Relaxed surfaces of Zr4ON (I41md)

Miller indices refer to the conventional cell with roughly a = 7.7 Å, c = 6.6 Å. A slab's termination, or an adsorbate's site, needn't be the most stable one. Unless it was free, the lattice is the bulk crystal's, which may come from another functional.

A (101) slab with H added as an adsorbate (HN4O4Zr16), relaxed in r2SCAN with the first 12 atoms held:
25
Lattice="6.3323 0 0 -1.7163 6.0952 0 0 0 23.9293" pbc="T T F"
O 0.891 4.121 6.534
O 5.731 0.456 7.381
Zr 3.926 1.822 7.482
Zr 0.761 2.274 7.537
Zr 2.633 4.747 7.537
Zr -0.478 5.158 7.701
N 2.557 2.859 8.738
Zr 5.645 0.521 9.796
Zr 2.449 0.952 9.973
Zr 4.363 3.479 9.973
N -0.609 5.256 9.987
Zr 1.197 3.889 10.186
O 4.292 1.543 11.264
Zr -0.711 5.332 12.243
Zr -0.216 2.156 12.516
O 1.115 3.951 12.533
Zr 2.481 5.719 12.519
Zr 2.941 2.571 12.7
N 6.008 0.246 13.743
Zr 1.047 3.998 14.776
Zr 1.499 0.893 14.884
Zr 4.159 4.416 14.887
Zr 4.63 1.295 15.077
N 2.85 2.639 15.086
H -0.413 5.108 15.807

A (101) slab with H added as an adsorbate (HN4O4Zr16), relaxed in r2SCAN with the first 12 atoms held:
25
Lattice="6.3323 0 0 -1.7163 6.0952 0 0 0 23.9293" pbc="T T F"
O 0.891 4.121 6.534
O 5.731 0.456 7.381
Zr 3.926 1.822 7.482
Zr 0.761 2.274 7.537
Zr 2.633 4.747 7.537
Zr -0.478 5.158 7.701
N 2.557 2.859 8.738
Zr 5.645 0.521 9.796
Zr 2.449 0.952 9.973
Zr 4.363 3.479 9.973
N -0.609 5.256 9.987
Zr 1.197 3.889 10.186
O 4.285 1.548 11.267
Zr -0.716 5.335 12.248
Zr -0.214 2.15 12.513
O 1.117 3.952 12.521
Zr 2.486 5.725 12.519
Zr 2.938 2.579 12.697
N 6.005 0.254 13.692
Zr 1.09 3.962 14.729
Zr 1.453 0.911 14.915
Zr 4.129 4.473 14.923
Zr 4.642 1.302 15.123
N 2.888 2.621 15.095
H 6.178 0.132 16.163
